Relaxed point defects in Al2Be3Si6O18 (P6/mcc)

Each is one defect in a periodic cell, named by the atoms that it adds and removes. Nearby atoms may have rearranged, and its site needn't be the most stable one. Unless it was free, the lattice is the bulk crystal's, which may come from another functional.

One Si vacancy (Al8Be12O72Si23), relaxed in r2SCAN:
115
Lattice="-9.2152 0 0 4.6076 -7.9806 0 0 0 18.4245" pbc="T T T"
Si 2.291 -5.842 0.026
Si -0.673 -3.06 0.027
O -2.869 -6.363 0.122
O -1.409 -6.227 0.074
Si -3.842 -5.006 0.077
Si -6.817 -2.219 0.064
O -6.437 -0.736 0.359
O -4.039 -1.288 1.174
O -0.814 -6.666 1.291
O -6.176 -3.104 1.27
O 1.642 -5.237 1.368
O -3.613 -4.092 1.38
O -0.936 -3.896 1.379
Be -5.439 -0.364 1.473
Be 2.332 -4.074 2.332
Be -2.291 -3.953 2.336
Al -4.626 -2.717 2.297
Al -0.006 -5.286 2.378
O -5.5 -1.204 3.055
O 0.985 -3.897 3.244
O -3 -2.776 3.246
O -1.657 -5.073 3.304
O -5.552 -4.036 3.315
O 0.575 -6.622 3.396
Si -6.175 -0.914 4.502
O -2.063 -7.374 4.572
Si 1.515 -7.012 4.6
Si -2.27 -5.797 4.615
Si 0.715 -3.056 4.605
O -0.77 -2.453 4.587
Si -2.342 -2.133 4.588
O -2.588 -0.562 4.576
O 2.864 -6.133 4.664
O -3.841 -5.506 4.677
Si -5.323 -4.919 4.652
O -7.471 -1.84 4.704
O -5.221 -1.162 5.82
O 0.945 -3.978 5.936
O -2.961 -2.825 5.932
O 0.718 -6.818 6.018
O -1.626 -5.167 5.97
O -5.575 -4.009 5.977
Al 0.005 -5.327 6.906
Be -2.296 -3.987 6.896
Be 2.284 -3.96 6.896
Al -4.611 -2.651 6.858
Be -4.605 -0.004 6.862
O -3.946 -1.168 7.849
O -0.695 -6.844 7.889
O 1.628 -5.111 7.905
O -3.642 -3.988 7.881
O -0.956 -3.987 7.89
O -6.265 -2.766 7.85
O 2.087 -7.392 9.179
Si -1.565 -7.061 9.229
Si 2.289 -5.808 9.206
O -5.356 -5.496 9.233
Si -3.88 -4.88 9.21
Si -0.722 -3.101 9.22
Si -6.892 -2.176 9.219
O -1.771 -1.891 9.214
Si -3.045 -0.925 9.173
O -2.836 -6.092 9.25
O 0.752 -2.485 9.266
O -6.693 -0.593 9.311
O -6.226 -2.876 10.538
O -3.916 -1.157 10.531
O -0.669 -6.809 10.577
O 1.649 -5.205 10.583
O -3.637 -4.005 10.57
O -0.967 -3.985 10.573
Al 0 -5.321 11.517
Be -2.299 -3.985 11.528
Be 2.322 -4.027 11.504
Al -4.601 -2.673 11.483
Be -4.603 -0.011 11.486
O -5.305 -1.174 12.408
O -1.619 -5.13 12.547
O -5.561 -4.041 12.508
O 0.96 -3.977 12.467
O -2.974 -2.797 12.496
O 0.658 -6.84 12.553
O -2.013 -7.41 13.837
Si -5.313 -4.937 13.838
Si 0.719 -3.064 13.776
O -0.759 -2.458 13.838
O -7.47 -1.849 13.769
Si -6.158 -0.954 13.756
Si 1.53 -7.064 13.891
O 2.824 -6.136 13.892
Si -2.257 -5.835 13.861
O -3.838 -5.566 13.857
Si -2.344 -2.209 13.865
O -2.626 -0.624 14.017
O -5.217 -1.296 15.036
O 1.021 -3.943 15.115
O -1.594 -5.257 15.249
O -5.537 -4.08 15.194
O -2.952 -2.952 15.174
O 0.614 -6.834 15.287
Be -4.351 -0.301 15.839
Al 0.086 -5.139 16.073
Be -2.28 -4.059 16.195
Be -6.859 -3.974 16.156
Al -4.583 -2.794 16.162
O -3.87 -1.218 16.97
O 1.641 -5.14 17.1
O -3.595 -4.112 17.147
O -0.909 -3.959 17.085
O -6.208 -2.823 17.068
O 1.964 -7.401 18.321
O -5.32 -5.643 18.412
O 0.809 -2.484 18.38
O -1.736 -1.858 18.373
Si -3.06 -0.962 18.38
